Relaxed point defects in HgZnBe2Te4 (I-4)

Each is one defect in a periodic cell, named by the atoms that it adds and removes. Nearby atoms may have rearranged, and its site needn't be the most stable one. Unless it was free, the lattice is the bulk crystal's, which may come from another functional.

Li in place of one Be atom (Be23Hg12LiTe48Zn12, charge -1), relaxed in r2SCAN:
96
Lattice="-9.04 -9.04 -5.8995 9.04 -9.04 -5.8995 6.0266 -6.0266 11.799" pbc="T T T"
Te 1.727 -16.489 -10.264
Zn -0.002 -15.059 -8.829
Te 1.433 -19.403 -7.48
Te -4.603 -13.32 -7.46
Te 1.429 -13.319 -7.424
Hg 2.992 -15.098 -5.89
Hg -2.992 -15.033 -5.893
Be 6.014 -12.064 -5.898
Be -0.042 -12.006 -5.938
Hg -3.018 -9.048 -5.903
Hg 2.999 -9.042 -5.86
Hg 9.033 -9.042 -5.898
Te 4.786 -19.55 -4.374
Te 1.348 -16.779 -4.441
Te 4.744 -13.492 -4.374
Te -1.335 -13.364 -4.443
Te -4.786 -10.605 -4.383
Te 1.266 -10.634 -4.352
Te 7.288 -10.626 -4.368
Te -1.271 -7.473 -4.368
Te 4.765 -7.45 -4.358
Zn 3.04 -18.119 -2.989
Be 6.014 -15.07 -2.952
Zn 9.037 -12.079 -2.981
Zn -3.026 -12.026 -2.988
Be -6.038 -9.04 -2.961
Zn -3.01 -6.043 -2.953
Zn 3.004 -6.029 -2.951
Li -0.002 -15.078 -2.945
Zn 3.048 -12.031 -2.912
Be -0.006 -9.058 -2.943
Be 6.051 -9.019 -2.941
Te -4.437 -7.782 -1.554
Te 4.44 -22.36 -1.529
Te 4.437 -16.342 -1.542
Te 7.602 -13.795 -1.543
Te 1.707 -13.727 -1.466
Te -1.575 -10.331 -1.522
Te 4.475 -10.276 -1.531
Te 1.582 -7.784 -1.538
Te 7.625 -7.765 -1.524
Te -1.59 -4.3 -1.526
Be 3.011 -21.082 0.002
Hg 6.014 -18.072 -0.01
Be 9.041 -15.057 -0.001
Be 3.064 -15.021 0.028
Hg 0.031 -12.085 -0.006
Hg 6.036 -12.033 0.005
Be -3.007 -9.052 -0.01
Be 9.084 -9.09 -0.036
Be 3.016 -9.036 0.009
Hg 0 -6.051 -0.003
Be 3.007 -3.017 -0.019
Te 4.287 -19.657 1.54
Te 1.746 -16.488 1.513
Te 7.776 -16.497 1.53
Te -1.746 -13.654 1.525
Te 10.306 -13.621 1.542
Te 7.765 -10.457 1.542
Te -1.745 -7.614 1.54
Te 4.297 -7.601 1.521
Te 1.746 -4.466 1.516
Te 4.324 -13.614 1.567
Te 1.74 -10.458 1.555
Be 3.005 -18.06 2.934
Zn -0.006 -15.079 2.927
Zn 6.06 -15.036 2.948
Be -2.996 -12.078 2.946
Be 3.026 -6.031 2.945
Be 9.027 -18.088 2.957
Zn 12.016 -15.061 2.983
Be 2.999 -12.059 2.96
Be 9.044 -12.028 2.957
Zn 5.984 -9.058 2.984
Zn 0.001 -9.035 2.961
Te 4.598 -16.76 4.314
Te 10.598 -16.812 4.381
Te 1.415 -13.34 4.358
Te 7.482 -13.31 4.379
Te -1.433 -10.787 4.369
Te 4.565 -10.811 4.379
Te 10.625 -10.767 4.38
Te 7.323 -7.372 4.442
Te 1.436 -7.29 4.37
Te 4.604 -4.759 4.353
Be -0.001 -12.059 5.899
Be 6.024 -12.057 5.906
Hg 3.013 -9.044 5.905
Hg 9.005 -9.017 5.886
Be 5.968 -6.074 5.937
Hg 3.026 -3.027 5.884
Te 1.268 -10.628 7.442
Te 7.284 -10.633 7.452
Te 4.698 -7.46 7.491
Be 6.009 -9.05 8.861
Te 7.595 -7.766 10.259

One Te vacancy (Be12Hg6Te23Zn6, charge +2), relaxed in r2SCAN:
47
Lattice="3.0133 -9.04 -5.8995 3.0133 9.04 -5.8995 9.04 -3.0133 5.8995" pbc="T T T"
Zn 6.057 -3.035 -8.912
Be 9.337 -0.416 -8.473
Zn 5.614 3.335 -8.481
Te 4.556 -4.713 -7.477
Te 7.438 -1.328 -7.416
Te 4.586 1.232 -7.442
Be 6.324 -5.679 -6.272
Hg 3.025 -2.939 -5.89
Be 6.048 0.007 -5.891
Be 12.031 -0.002 -5.88
Be 6.029 6.017 -5.883
Hg 9.066 -3.083 -5.847
Hg 9.038 3.002 -5.805
Te 4.753 -1.403 -4.366
Te 10.776 -1.438 -4.365
Te 7.311 1.411 -4.356
Te 4.776 4.58 -4.379
Te 7.236 -4.668 -4.336
Te 13.306 -4.617 -4.335
Zn 9.068 -6.063 -2.991
Be 5.996 -2.997 -2.988
Be 12.018 -3.015 -2.966
Zn 2.998 0.049 -2.993
Be 6.068 3.013 -2.98
Zn 9.051 -0.007 -2.945
Te 10.447 -4.303 -1.567
Te 7.588 -1.752 -1.569
Te 1.63 -1.721 -1.551
Te 4.492 1.723 -1.579
Te 10.474 -10.252 -1.545
Te 7.598 -7.744 -1.521
Te 4.475 -4.293 -1.511
Te 10.488 1.739 -1.549
Te 7.621 4.29 -1.544
Hg 11.75 5.767 -0.313
Be 9.021 -3.017 -0.043
Hg 6.091 0.007 0
Hg 12.042 0.009 0.012
Be 9.045 2.994 -0.022
Te 10.271 -7.543 1.497
Te 7.765 -4.411 1.533
Te 4.303 -1.568 1.513
Te 10.3 -1.588 1.501
Te 7.785 1.576 1.52
Be 9.018 -5.99 2.939
Zn 6.034 -3.002 2.946
Be 9.061 -0.013 2.897

One Te vacancy (Be12Hg6Te23Zn6, charge -2), relaxed in r2SCAN:
47
Lattice="3.0133 -9.04 -5.8995 3.0133 9.04 -5.8995 9.04 -3.0133 5.8995" pbc="T T T"
Zn 5.876 -2.942 -9.043
Be 8.737 0.116 -8.643
Zn 6.958 1.878 -8.345
Te 4.495 -4.681 -7.605
Te 7.36 -1.429 -7.367
Te 4.535 1.174 -7.436
Be 6.005 -5.998 -6.28
Be 5.904 -0.123 -5.874
Hg 9.048 -3.117 -5.847
Hg 4.992 -7.477 -4.831
Te 13.394 -4.422 -4.592
Te 7.178 -4.708 -4.448
Te 4.637 -1.519 -4.353
Te 10.745 -1.455 -4.367
Te 7.291 1.384 -4.447
Te 4.726 4.617 -4.437
Be 6.05 3.02 -3.09
Zn 8.956 -6.078 -3.008
Be 5.928 -3.121 -2.989
Be 12.036 -3.139 -3.039
Zn 8.994 -0.028 -2.959
Zn 2.865 -0.092 -2.939
Te 4.465 1.741 -1.758
Te 4.33 -4.426 -1.649
Te 10.404 -4.343 -1.586
Te 7.494 -1.772 -1.579
Te 10.429 1.739 -1.576
Te 7.598 4.314 -1.637
Te 7.546 -7.806 -1.529
Te 10.567 -10.363 -1.418
Te 1.399 -1.614 -1.422
Be 2.918 -2.991 -0.141
Be 8.97 -3.032 -0.063
Be 9.071 -9.034 -0.016
Hg 6.048 -5.95 -0.024
Hg 5.913 0.023 -0.023
Hg 12.027 -0.003 -0.037
Be 9.043 3.079 -0.033
Hg 11.893 -6.162 0.05
Te 10.245 -1.587 1.473
Te 4.072 -1.453 1.524
Te 7.713 1.6 1.451
Te 10.26 -7.691 1.63
Te 7.696 -4.371 1.55
Be 9.056 -5.982 2.93
Be 8.901 -0.027 2.917
Zn 5.992 -2.796 2.982

One Te vacancy (Be12Hg6Te23Zn6, charge +1, atomic moments summing to 0.5 μB), relaxed in r2SCAN:
47
Lattice="3.0133 -9.04 -5.8995 3.0133 9.04 -5.8995 9.04 -3.0133 5.8995" pbc="T T T"
Zn 5.98 -3.014 -8.966
Zn 5.629 3.257 -8.57
Be 9.291 -0.412 -8.54
Te 4.539 -4.73 -7.506
Te 7.423 -1.349 -7.439
Te 4.557 1.213 -7.444
Be 6.264 -5.745 -6.274
Hg 9.055 -3.088 -5.86
Be 6.039 -0.009 -5.907
Be 12.042 -0.025 -5.931
Hg 9.036 2.992 -5.855
Hg 3.346 -8.675 -5.54
Te 7.211 -4.688 -4.366
Te 13.365 -4.532 -4.44
Te 4.738 -1.422 -4.381
Te 10.774 -1.446 -4.373
Te 7.306 1.404 -4.375
Te 4.765 4.589 -4.387
Zn 9.044 -6.076 -3.005
Be 12.029 -3.074 -3.002
Be 5.977 -3.021 -3
Zn 2.942 -0.041 -2.966
Zn 9.047 -0.019 -2.954
Be 6.049 3.005 -2.995
Te 7.579 -7.771 -1.552
Te 10.432 -4.319 -1.578
Te 7.568 -1.762 -1.579
Te 4.468 1.695 -1.606
Te 10.482 1.726 -1.557
Te 7.611 4.282 -1.564
Te 10.522 -10.321 -1.488
Te 4.448 -4.331 -1.547
Te 1.538 -1.676 -1.463
Hg 12.051 -5.988 -0.01
Be 2.989 -3.02 -0.042
Be 9.005 -3.033 -0.049
Hg 6.077 0.021 0.009
Hg 12.029 -0.005 0.029
Be 9.077 3.033 -0.039
Te 10.243 -7.548 1.491
Te 7.748 -4.435 1.522
Te 4.309 -1.602 1.501
Te 10.28 -1.608 1.503
Te 7.795 1.598 1.502
Be 8.995 -0.038 2.909
Be 9.021 -5.965 2.975
Zn 6.073 -2.997 2.982

One Be vacancy (Be11Hg6Te24Zn6, charge -2), relaxed in r2SCAN:
47
Lattice="3.0133 -9.04 -5.8995 3.0133 9.04 -5.8995 9.04 -3.0133 5.8995" pbc="T T T"
Hg 6.025 -0.004 -11.77
Zn 6.095 -3.014 -8.924
Be 9.051 -0.024 -8.839
Zn 6.016 3.005 -8.796
Te 4.603 -4.741 -7.456
Te 7.5 -1.32 -7.428
Te 4.588 1.264 -7.394
Hg 9.149 -3.106 -5.959
Be 5.997 -6.092 -5.91
Hg 3.05 -3.016 -5.882
Be 6.098 -0.037 -5.904
Be 5.959 6.044 -5.91
Hg 8.961 2.924 -5.794
Hg 3.072 3.124 -5.831
Te 7.287 -4.592 -4.382
Te 10.804 -1.445 -4.366
Te 4.809 4.627 -4.351
Te 4.732 -7.463 -4.32
Te 13.332 -4.595 -4.337
Te 4.75 -1.42 -4.346
Te 7.242 1.379 -4.333
Zn 9.031 -6.023 -2.981
Zn 9.002 -0.011 -3.046
Be 12.02 3.013 -2.965
Be 6.021 -3.022 -2.946
Be 12.072 -3.005 -2.938
Zn 3.003 0.055 -2.883
Zn 9.03 5.993 -2.869
Te 1.546 -1.723 -1.568
Te 10.459 1.714 -1.568
Te 4.402 1.788 -1.561
Te 7.642 4.23 -1.579
Te 10.498 -10.299 -1.541
Te 7.609 -7.75 -1.535
Te 4.448 -4.289 -1.512
Te 10.475 -4.295 -1.537
Te 7.588 -1.726 -1.531
Be 9.046 -9.042 -0.013
Be 9.025 -3.006 -0.017
Hg 5.915 0.063 -0.046
Be 9.06 3.064 -0.032
Te 10.318 -7.608 1.541
Te 7.753 -4.442 1.515
Te 4.291 -1.595 1.548
Te 10.314 -1.563 1.512
Te 7.765 1.593 1.505
Be 9.044 0.022 2.923

One Be vacancy (Be11Hg6Te24Zn6, charge -1, atomic moments summing to 0.7 μB), relaxed in r2SCAN:
47
Lattice="3.0133 -9.04 -5.8995 3.0133 9.04 -5.8995 9.04 -3.0133 5.8995" pbc="T T T"
Hg 6.027 0.003 -11.775
Zn 6.085 -3.03 -8.89
Be 9.047 -0.022 -8.833
Zn 6.02 3.009 -8.812
Te 4.603 -4.746 -7.45
Te 7.499 -1.321 -7.426
Te 4.589 1.268 -7.412
Hg 9.147 -3.115 -5.957
Be 6.01 -6.095 -5.897
Hg 3.036 -3.012 -5.879
Be 6.073 -0.032 -5.898
Be 12.055 -0.002 -5.897
Be 5.994 6.044 -5.904
Hg 8.976 2.938 -5.825
Hg 3.046 3.087 -5.847
Te 7.295 -4.594 -4.386
Te 4.754 -1.426 -4.351
Te 10.787 -1.443 -4.364
Te 7.255 1.396 -4.355
Te 4.788 4.618 -4.39
Te 4.738 -7.465 -4.325
Te 13.342 -4.591 -4.335
Zn 9.029 -6.024 -2.976
Be 6.029 -3.019 -2.95
Zn 9.003 -0.003 -2.996
Be 12.028 3.017 -2.958
Be 12.061 -3.007 -2.927
Zn 3.018 0.041 -2.885
Zn 9.041 5.998 -2.872
Te 1.551 -1.724 -1.56
Te 10.451 1.737 -1.561
Te 4.411 1.801 -1.588
Te 7.648 4.222 -1.604
Te 10.491 -10.296 -1.54
Te 7.612 -7.757 -1.535
Te 4.453 -4.289 -1.53
Te 10.47 -4.297 -1.539
Te 7.585 -1.721 -1.531
Hg 5.911 0.064 -0.055
Be 9.028 -3.009 -0.006
Be 9.048 3.065 0.003
Te 10.314 -7.608 1.545
Te 7.755 -4.442 1.515
Te 10.311 -1.569 1.519
Te 7.757 1.587 1.503
Te 4.3 -1.587 1.55
Be 9.04 0.021 2.932

One interstitial Te atom (Be12Hg6Te25Zn6, charge -2), loosely relaxed in r2SCAN:
49
Lattice="3.0133 -9.04 -5.8995 3.0133 9.04 -5.8995 9.04 -3.0133 5.8995" pbc="T T T"
Zn 6.056 -3.118 -9.042
Be 9.027 -0.017 -8.824
Te 7.4 -1.335 -7.521
Te 4.657 -4.781 -7.42
Te 4.503 1.438 -7.423
Hg 9.078 -3.272 -6.273
Be 5.87 -0.067 -6.082
Be 6.049 -6.043 -5.862
Be 6.118 5.97 -5.851
Hg 14.958 -3.134 -5.736
Hg 9.042 3.009 -5.734
Hg 3.316 2.902 -5.472
Te 10.639 -1.487 -4.595
Te 7.157 1.303 -4.563
Te 4.766 -7.486 -4.353
Te 7.311 -4.554 -4.376
Te 4.702 -1.431 -4.405
Te 10.729 -7.421 -4.139
Te 5.269 4.499 -4.088
Te 13.084 -4.166 -3.924
Zn 8.878 -0.193 -3.337
Zn 3.051 -5.987 -2.96
Be 6.016 -2.991 -2.988
Zn 8.953 -5.959 -2.855
Be 6.288 2.79 -2.851
Zn 9.087 5.977 -2.875
Be 11.763 -2.624 -2.827
Zn 3.001 -0.068 -2.849
Te 10.201 1.797 -2.512
Te 4.493 -4.275 -1.557
Te 7.568 -1.652 -1.585
Te 10.492 -10.348 -1.474
Te 7.56 -7.747 -1.496
Te 10.407 -4.179 -1.473
Te 1.567 -1.783 -1.473
Te 4.5 1.7 -1.486
Te 7.906 4.03 -1.445
Hg 12.079 -6.029 -0.107
Be 9.021 -9.043 -0.023
Be 9.005 -2.86 -0.029
Hg 6.093 0.046 0.114
Te 11.243 2.344 0.383
Be 9.073 3.208 0.56
Te 10.39 -7.62 1.442
Te 7.811 -4.3 1.447
Te 4.36 -1.58 1.596
Te 10.303 -1.606 1.633
Be 9.086 -6.033 2.733
Be 9.051 -0.02 3.046

One interstitial Te atom (Be12Hg6Te25Zn6, charge -1, atomic moments summing to 0.6 μB), loosely relaxed in r2SCAN:
49
Lattice="3.0133 -9.04 -5.8995 3.0133 9.04 -5.8995 9.04 -3.0133 5.8995" pbc="T T T"
Zn 6.02 -3.092 -9.077
Be 9.028 -0.018 -8.821
Te 4.66 -4.766 -7.464
Te 7.405 -1.331 -7.506
Te 4.56 1.411 -7.416
Hg 9.045 -3.175 -6.156
Hg 3.082 -2.99 -6.015
Be 5.937 -0.04 -6.022
Be 6.045 -6.03 -5.877
Be 6.098 5.974 -5.855
Hg 15 -3.097 -5.797
Hg 9.022 3.039 -5.793
Hg 3.321 2.767 -5.415
Te 10.705 -1.485 -4.524
Te 7.206 1.352 -4.484
Te 4.77 -7.48 -4.357
Te 7.298 -4.556 -4.36
Te 4.722 -1.411 -4.384
Te 10.689 -7.429 -4.14
Te 5.149 4.52 -4.124
Te 13.159 -4.244 -4
Zn 8.915 -0.202 -3.249
Zn 3.06 -5.985 -2.972
Be 6.019 -2.98 -2.975
Zn 9.08 5.971 -2.881
Zn 8.936 -5.968 -2.841
Be 11.863 -2.704 -2.808
Zn 3.004 -0.072 -2.836
Be 6.231 2.85 -2.82
Te 10.237 1.872 -2.521
Te 4.481 -4.269 -1.556
Te 7.572 -1.657 -1.561
Te 10.48 -10.344 -1.49
Te 7.552 -7.756 -1.481
Te 10.431 -4.197 -1.488
Te 1.566 -1.801 -1.479
Te 4.484 1.703 -1.479
Te 7.81 4.116 -1.413
Be 9.034 -9.04 -0.018
Be 9.027 -2.88 -0.044
Hg 6.065 0.034 0.112
Te 11.114 2.185 0.191
Be 9.001 3.184 0.527
Te 10.426 -7.612 1.416
Te 7.813 -4.31 1.432
Te 4.34 -1.597 1.601
Te 10.278 -1.643 1.664
Be 9.164 -5.99 2.69
Be 9.033 -0.01 3.036

One interstitial Hg atom (Be12Hg7Te24Zn6, charge +2), loosely relaxed in r2SCAN:
49
Lattice="3.0133 -9.04 -5.8995 3.0133 9.04 -5.8995 9.04 -3.0133 5.8995" pbc="T T T"
Hg 6.081 -0.052 -11.709
Zn 6.036 -3.01 -8.803
Zn 6.028 2.985 -8.812
Be 8.98 -0.017 -8.73
Te 7.434 -1.298 -7.351
Te 4.601 1.267 -7.403
Te 4.658 -4.738 -7.311
Be 6.007 -0.005 -5.87
Be 12.08 -0.024 -5.878
Hg 3.024 2.992 -5.903
Hg 9.038 3.046 -5.854
Be 6.015 -6.054 -5.775
Hg 2.991 -3.056 -5.793
Hg 9.054 -3.009 -5.846
Te 10.829 -1.463 -4.362
Te 7.298 1.436 -4.354
Te 4.745 4.632 -4.396
Te 4.761 -7.501 -4.296
Te 7.353 -4.653 -4.345
Te 13.327 -4.607 -4.32
Te 4.758 -1.443 -4.339
Te 10.991 -7.259 -4.121
Be 6.03 -3.109 -3.013
Zn 2.908 -0.037 -3.037
Zn 9.133 0.03 -3.033
Be 6.042 3.078 -3.014
Be 12.062 -3.014 -2.903
Be 12.055 2.987 -2.938
Zn 9.015 -5.937 -2.76
Zn 9.08 5.911 -2.807
Te 7.77 -1.914 -1.675
Te 4.273 1.893 -1.676
Te 4.472 -4.31 -1.552
Te 1.565 -1.736 -1.551
Te 10.518 -10.348 -1.467
Te 7.601 -7.778 -1.463
Te 10.491 1.715 -1.528
Te 7.57 4.236 -1.466
Te 10.512 -4.251 -1.417
Hg 5.964 -0.063 -1.309
Be 2.992 -3.055 -0.112
Be 9.095 3.02 -0.044
Be 9.057 -3.026 0.115
Hg 6.133 -0.072 1.515
Te 10.309 -7.645 1.583
Te 7.768 -4.459 1.583
Te 10.276 -1.517 1.554
Te 4.117 -1.785 1.716
Be 9.144 0.007 3.108

One interstitial Hg atom (Be12Hg7Te24Zn6, charge +1, atomic moments summing to 0.6 μB), loosely relaxed in r2SCAN:
49
Lattice="3.0133 -9.04 -5.8995 3.0133 9.04 -5.8995 9.04 -3.0133 5.8995" pbc="T T T"
Hg 6.05 0.034 -11.673
Zn 6.014 2.96 -8.855
Zn 6.083 -2.983 -8.781
Be 9.056 0.032 -8.741
Te 4.66 -4.74 -7.376
Te 7.505 -1.262 -7.362
Te 4.608 1.287 -7.388
Be 6.071 0.035 -5.891
Be 6.05 6.007 -5.875
Be 6.052 -6.002 -5.829
Hg 9.093 -2.99 -5.82
Be 12.086 -0.001 -5.845
Hg 3.083 3.051 -5.847
Hg 9.115 2.962 -5.75
Te 4.775 -1.469 -4.466
Te 4.814 -7.455 -4.302
Te 7.359 -4.598 -4.316
Te 13.366 -4.575 -4.281
Te 10.815 -1.411 -4.299
Te 7.31 1.423 -4.288
Te 4.796 4.618 -4.296
Zn 2.981 0.057 -2.993
Be 6.088 -3.051 -2.927
Be 12.074 -2.995 -2.893
Zn 9.077 0.024 -2.9
Be 12.042 2.989 -2.915
Be 6.095 3.052 -2.9
Zn 9.042 -5.972 -2.827
Zn 9.136 6.012 -2.806
Te 10.535 -10.294 -1.453
Te 7.648 -7.754 -1.463
Te 4.484 -4.428 -1.489
Te 10.499 -4.247 -1.465
Te 1.516 -1.732 -1.485
Te 7.704 -1.737 -1.471
Te 10.5 1.736 -1.473
Te 4.49 1.832 -1.474
Te 7.65 4.303 -1.456
Hg 4.673 -1.355 -1.399
Hg 12.001 -6.093 -0.024
Be 9.111 3.052 0.041
Be 9.079 -3.019 0.076
Hg 6.118 0.216 0.434
Te 10.324 -7.61 1.598
Te 7.804 -4.429 1.609
Te 10.325 -1.525 1.566
Te 4.305 -1.609 1.74
Te 7.909 1.707 1.713
Be 9.111 0.004 3.055

Te in place of one Be atom (Be11Hg6Te25Zn6, charge +2), loosely relaxed in r2SCAN:
48
Lattice="3.0133 -9.04 -5.8995 3.0133 9.04 -5.8995 9.04 -3.0133 5.8995" pbc="T T T"
Hg 6.029 0.019 -11.765
Zn 5.963 -2.988 -8.796
Zn 5.977 3.03 -8.843
Te 7.487 -1.32 -7.479
Te 4.593 1.259 -7.45
Te 4.614 -4.754 -7.418
Be 5.985 -0.09 -5.993
Hg 3.007 -3.024 -5.884
Be 5.944 -6.017 -5.825
Hg 8.913 -2.905 -5.695
Te 4.501 4.81 -4.657
Te 7.573 1.212 -4.65
Te 4.757 -1.427 -4.376
Te 4.711 -7.457 -4.301
Te 7.276 -4.625 -4.323
Te 13.339 -4.577 -4.332
Te 10.842 -1.433 -4.349
Be 6.038 -9.031 -2.956
Be 6.004 -3.008 -2.966
Zn 2.932 -0.071 -3.047
Be 12.025 3 -2.979
Zn 9.069 -6.025 -2.942
Be 12.045 -3.037 -2.935
Zn 9.112 -0.089 -2.902
Te 6.03 2.973 -2.949
Te 7.641 -7.784 -1.571
Te 4.418 -4.263 -1.566
Te 7.61 -1.77 -1.558
Te 1.517 -1.722 -1.57
Te 10.421 1.757 -1.582
Te 10.526 -10.271 -1.521
Te 10.481 -4.3 -1.529
Te 7.806 4.556 -1.267
Te 4.214 1.419 -1.238
Hg 6.161 -5.891 -0.163
Be 3.045 -2.918 -0.099
Hg 11.918 -0.106 -0.144
Be 9.057 -9.03 -0.014
Be 9.047 -3.028 -0.02
Be 9.115 2.981 0.06
Hg 6.19 -0.142 0.169
Te 10.295 -7.599 1.537
Te 7.77 -4.425 1.533
Te 10.286 -1.574 1.527
Te 4.267 -1.615 1.571
Te 7.806 1.598 1.557
Zn 6.125 -2.915 2.923
Be 9.073 0.024 2.96

Hg in place of one Te atom (Be12Hg7Te23Zn6, charge +2), relaxed in r2SCAN:
48
Lattice="3.0133 -9.04 -5.8995 3.0133 9.04 -5.8995 9.04 -3.0133 5.8995" pbc="T T T"
Zn 6.053 -3.05 -8.86
Be 9.221 -0.268 -8.613
Zn 5.731 3.221 -8.622
Te 4.548 -4.742 -7.442
Te 7.436 -1.298 -7.423
Te 4.577 1.246 -7.437
Be 6.193 -5.83 -6.124
Hg 9.082 -3.039 -5.886
Hg 3.02 -2.943 -5.902
Be 6.034 0.011 -5.89
Be 12.034 0.002 -5.884
Be 6.024 6.018 -5.887
Hg 9.035 3 -5.81
Te 7.261 -4.627 -4.361
Te 4.748 -1.407 -4.366
Te 10.78 -1.428 -4.365
Te 4.77 4.589 -4.365
Hg 4.851 -7.483 -4.304
Te 13.328 -4.617 -4.321
Te 7.297 1.417 -4.345
Zn 9.059 -6.044 -2.988
Be 6 -3.003 -2.981
Be 12.026 -3.016 -2.963
Zn 2.998 0.044 -2.99
Be 6.05 3.02 -2.961
Zn 9.048 -0.002 -2.944
Te 10.452 -4.296 -1.564
Te 7.592 -1.752 -1.566
Te 4.469 1.718 -1.55
Te 10.477 -10.258 -1.531
Te 7.59 -7.74 -1.537
Te 4.469 -4.314 -1.534
Te 1.626 -1.713 -1.532
Te 10.487 1.742 -1.545
Te 7.62 4.295 -1.542
Hg 11.827 5.84 -0.215
Be 9.023 -3.018 -0.038
Hg 6.095 0.007 -0.009
Hg 12.037 0.025 0.025
Be 9.057 3.008 -0.018
Te 10.285 -7.55 1.494
Te 7.766 -4.423 1.533
Te 4.302 -1.565 1.511
Te 10.3 -1.582 1.502
Te 7.787 1.587 1.524
Be 9.054 -0.009 2.909
Be 9.023 -5.989 2.963
Zn 6.042 -3 2.964

Hg in place of one Te atom (Be12Hg7Te23Zn6, charge -2), loosely relaxed in r2SCAN:
48
Lattice="3.0133 -9.04 -5.8995 3.0133 9.04 -5.8995 9.04 -3.0133 5.8995" pbc="T T T"
Hg 5.785 0.927 -11.092
Zn 5.974 -2.989 -8.945
Zn 6.779 1.323 -8.658
Be 8.887 0.096 -8.584
Te 4.573 -4.714 -7.519
Te 7.439 -1.433 -7.316
Te 4.53 1.138 -7.333
Be 6.216 -5.929 -6.2
Hg 9.171 -3.059 -5.754
Be 5.968 -0.114 -5.819
Hg 5.476 -7.381 -4.634
Te 7.305 -4.586 -4.394
Te 13.276 -4.602 -4.436
Te 7.363 1.401 -4.442
Te 4.787 4.644 -4.434
Te 4.693 -1.484 -4.3
Te 10.868 -1.417 -4.315
Be 6.113 3.026 -3.104
Zn 8.978 -6.057 -2.954
Zn 9.057 -0.008 -2.955
Be 12.034 -3.151 -2.917
Be 5.966 -3.058 -2.918
Zn 2.915 -0.05 -2.91
Te 4.55 1.773 -1.756
Te 4.32 -4.344 -1.678
Te 10.387 -10.203 -1.642
Te 7.565 -1.729 -1.555
Te 10.464 1.767 -1.57
Te 7.612 4.341 -1.622
Te 10.423 -4.351 -1.509
Te 7.576 -7.731 -1.437
Te 1.388 -1.544 -1.407
Be 2.954 -2.939 -0.169
Hg 5.976 -5.853 -0.094
Be 9.002 3.035 -0.062
Be 9.09 -8.918 0.027
Be 8.994 -3.01 -0.033
Hg 5.944 0.021 -0.015
Hg 12.046 0.073 0.009
Hg 11.98 -6.142 0.1
Te 7.704 -4.358 1.536
Te 10.294 -1.565 1.484
Te 4.107 -1.458 1.505
Te 7.713 1.614 1.464
Te 10.306 -7.624 1.68
Be 9.068 -5.924 2.932
Zn 5.945 -2.86 2.875
Be 8.997 0.032 2.878

Hg in place of one Te atom (Be12Hg7Te23Zn6, charge -4), relaxed in r2SCAN:
48
Lattice="3.0133 -9.04 -5.8995 3.0133 9.04 -5.8995 9.04 -3.0133 5.8995" pbc="T T T"
Zn 5.958 -2.965 -8.935
Be 9.173 -0.12 -8.793
Te 4.566 -4.722 -7.512
Te 7.484 -1.326 -7.47
Te 4.629 1.262 -7.491
Be 6.005 -6.008 -6.048
Be 6.038 -0.017 -5.976
Hg 8.978 -2.997 -5.706
Hg 3.209 -8.516 -5.362
Te 7.191 -4.655 -4.367
Te 13.227 -4.604 -4.431
Te 4.754 -1.407 -4.395
Te 7.35 1.422 -4.435
Te 4.736 4.58 -4.405
Hg 5.548 -7.502 -4.329
Te 10.879 -1.392 -4.312
Zn 3.395 -6.427 -3.402
Zn 9.077 0.012 -2.97
Be 6.064 2.997 -3.045
Zn 8.944 -6.07 -2.947
Be 12.059 -3.076 -2.926
Be 5.981 -3.001 -2.938
Zn 2.958 -0.058 -2.913
Zn 9.093 5.958 -2.944
Te 10.425 -10.302 -1.584
Te 4.374 -4.251 -1.603
Te 7.584 -1.707 -1.554
Te 4.468 1.76 -1.648
Te 7.659 -7.849 -1.462
Te 10.43 -4.316 -1.542
Te 1.51 -1.698 -1.474
Te 10.48 1.75 -1.537
Te 7.561 4.287 -1.549
Hg 6.018 -5.975 -0.19
Be 3.004 -3.008 -0.059
Be 9.141 -9.006 0.037
Be 8.997 -3.023 -0.017
Hg 12.051 -0.122 -0.038
Be 8.973 3.007 -0.042
Hg 12.017 -6.081 0.06
Hg 5.878 -0.003 0.053
Te 7.793 -4.485 1.509
Te 7.704 1.582 1.49
Te 10.363 -7.649 1.62
Te 4.322 -1.728 1.573
Te 10.236 -1.61 1.557
Be 9.114 -6.025 2.937
Be 8.949 0 2.932

Hg in place of one Te atom (Be12Hg7Te23Zn6, charge -1, atomic moments summing to 0.6 μB), relaxed in r2SCAN:
48
Lattice="3.0133 -9.04 -5.8995 3.0133 9.04 -5.8995 9.04 -3.0133 5.8995" pbc="T T T"
Hg 6.012 0.24 -11.513
Zn 6.576 0.778 -8.986
Zn 5.965 -3.008 -8.899
Be 8.933 -0.029 -8.662
Te 4.557 -4.686 -7.448
Te 4.549 1.188 -7.401
Te 7.437 -1.427 -7.296
Be 6.227 -5.839 -6.12
Be 5.953 -0.055 -5.843
Hg 9.215 -3.082 -5.694
Hg 5.378 -7.36 -4.675
Te 13.189 -4.637 -4.356
Te 7.334 1.452 -4.45
Te 4.786 4.681 -4.42
Te 7.295 -4.514 -4.344
Te 4.69 -1.412 -4.299
Te 10.843 -1.366 -4.311
Be 6.101 3.064 -3.086
Zn 9.02 0.037 -2.978
Zn 8.964 -6.022 -2.937
Be 11.984 -3.085 -2.881
Be 5.961 -2.964 -2.879
Zn 2.968 0.065 -2.922
Te 4.33 -4.277 -1.672
Te 4.549 1.839 -1.691
Te 10.445 1.797 -1.576
Te 7.616 4.354 -1.599
Te 10.458 -10.217 -1.51
Te 7.526 -7.729 -1.493
Te 10.4 -4.317 -1.485
Te 7.577 -1.669 -1.535
Te 1.481 -1.578 -1.475
Hg 5.946 -5.83 -0.104
Be 3.023 -2.931 -0.118
Be 9.062 -8.895 0.045
Be 8.995 -2.966 -0.012
Hg 5.961 0.062 -0.011
Hg 12.05 0.131 0
Be 8.972 3.011 -0.043
Hg 11.963 -6.075 0.138
Te 7.707 -4.348 1.536
Te 4.17 -1.471 1.536
Te 10.312 -1.519 1.496
Te 7.704 1.61 1.527
Te 10.311 -7.62 1.677
Be 9.032 -5.936 2.903
Zn 6.006 -2.864 2.939
Be 9.022 0.045 2.936
